Crystal record: K2Na2PoSe (P4/nmm)

This crystal was derived from CsNaPo (P4/nmm; itself a constructed crystal) by replacing Cs by K, then making a 2 + 2 superlattice of Po and Te (001) planes (on the ordered crystal's own axes), then replacing Te by Se.

We optimised the atoms and lattice with plane-wave PBEsol in VASP, keeping the symmetry. For comparison we relaxed it with the hybrid HSE06 (VASP).

Computing times, on virtual CPUs of a shared AMD EPYC server
Method | k-points | One run
PBEsol (VASP) | 5×5×2 | 4.6 min on 1 CPU
r2SCAN (VASP) | 5×5×2 | 3.3 min on 4 CPUs
TASK (VASP) | 5×5×2 | 43 min on 1 CPU
DD-RSH-CAM (VASP) | 3×3×1 | 7.6 min on 2 CPUs
HSE06 (VASP) | 3×3×1 | 1.8 min on 12 CPUs
One run is the wall time to compute the 12-atom cell from scratch, at fixed geometry with those k-points, plus any analysis of its bands, orbitals and charges, which differs between methods. One run of DD-RSH-CAM (VASP) leaves out the run for its permittivity. Semilocal runs correct the energies, forces and stresses of HSE06 (VASP) for a coarse k-mesh, and a single run's time leaves them out.

Spin-orbit coupling splits the 6p bands of Po by 2 eV or more, so the gaps, masses and densities of states of a method without it are rough. The HSE06 k-mesh is coarse, which can put its gap about 0.05 eV off.

{"space_group": "P4/nmm (No. 129, origin choice 1)", "abc_angstrom": [4.913, 4.913, 16.106], "angles": [90, 90, 90], "sites": [["Na", "2a", 0, 0, 0], ["Na", "2b", 0, 0, 0.5], ["K", "2c", 0.5, 0, 0.1953], ["K", "2c", 0, 0.5, 0.343], ["Se", "2c", 0.5, 0, 0.4007], ["Po", "2c", 0, 0.5, 0.1248]]}

Property | Method and value
Band gap (eV) | PBEsol gives 1.28, HSE06 gives 2.05
Formation energy (eV/atom) | PBEsol gives −0.953, HSE06 gives −1.094
Volume per atom (Å³) | PBEsol gives 32.40, HSE06 gives 33.33
Bulk modulus (GPa) | PBEsol gives 18

In PBEsol the gap is direct; the valence edge is mainly Po p; the conduction edge is mainly Po s, Na s, K s and Se s. TASK in the program VASP disagrees on the band gap, giving 3.89 eV. The hybrid DD-RSH-CAM in the program VASP disagrees on the band gap, giving 2.63 eV.

At 0 K, PBEsol finds a vibration that is very soft or unstable, though local-orbital LDA in the program SIESTA finds no imaginary vibration at the zone centre.